MoIr5RhGa (Pmmm)

MoIr5RhGa was modelled from MoRh6Ga (P4/mmm; itself a constructed crystal) by replacing 83.3% of the Rh by Ir in an ordered pattern.

Method
The geometry is from r2SCAN (our DFT code, 500 eV cutoff) under symmetry constraints. Single-point runs followed with vdW-DF-cx (VASP). Values from the hybrid HSE06 (our DFT code) and the machine-learned potential PET-MAD-S 1.6 follow a separate relaxation.

Computing times, on virtual CPUs of a shared AMD EPYC server
Method | k-points | One run
r2SCAN (our DFT code) | 7×7×9 | 80 s on 1 CPU
vdW-DF-cx (VASP) | 7×7×9 | not given
OFR2 (VASP) | 7×7×9 | not given
HSE06 (our DFT code) | 6×6×7 | 50 s on 6 CPUs
PET-MAD-S 1.6 | n/a | 1.3 s on 1 CPU
One run is the wall time to compute the 8-atom cell from scratch, at fixed geometry with those k-points, plus any analysis of its bands, orbitals and charges, which differs between methods.

HSE06 tends to make a metal's bands too wide and its moments too large, so a GGA is often nearer to measurement. The density of states is a broadened average over interpolated bands, and can be 20% or more from the value at the Fermi level itself.

Structure
Orthorhombic, Pmmm (No. 47), with a = 3.834 Å, b = 5.443 Å, c = 5.451 Å
Ga 1g (0, 1/2, 1/2)
Mo 1a (0, 0, 0)
Rh 1e (0, 1/2, 0)
Ir 1c (0, 0, 1/2), 4v (1/2, 0.248, 0.246)

Properties
Property | r2SCAN | HSE06 | PET-MAD-S 1.6 | vdW-DF-cx
Formation energy (eV/atom) | −0.304 | −0.389 | −0.307 | n/a
Volume per atom (Å³) | 14.22 | 14.03 | 14.25 | n/a
Bulk modulus (GPa) | 318 | 332 | 268 | n/a
Density of states within 0.4 eV of E_F (states/eV per atom) | 0.60 | 0.41 | n/a | 0.65
Shear modulus (GPa) | 173 | 191 | 148 | n/a
Debye temperature from elasticity (K) | 425 | 445 | 393 | n/a

It has no band gap in r2SCAN, and the states at the Fermi level are mainly Ir d. It has none in HSE06 either.

Stability
At 0 K, PBEsol in our DFT code finds no imaginary vibration at the zone centre. Its r2SCAN energy of mixing from MoRh6Ga and MoIr6Ga in the P4/mmm structure is −6 meV/atom.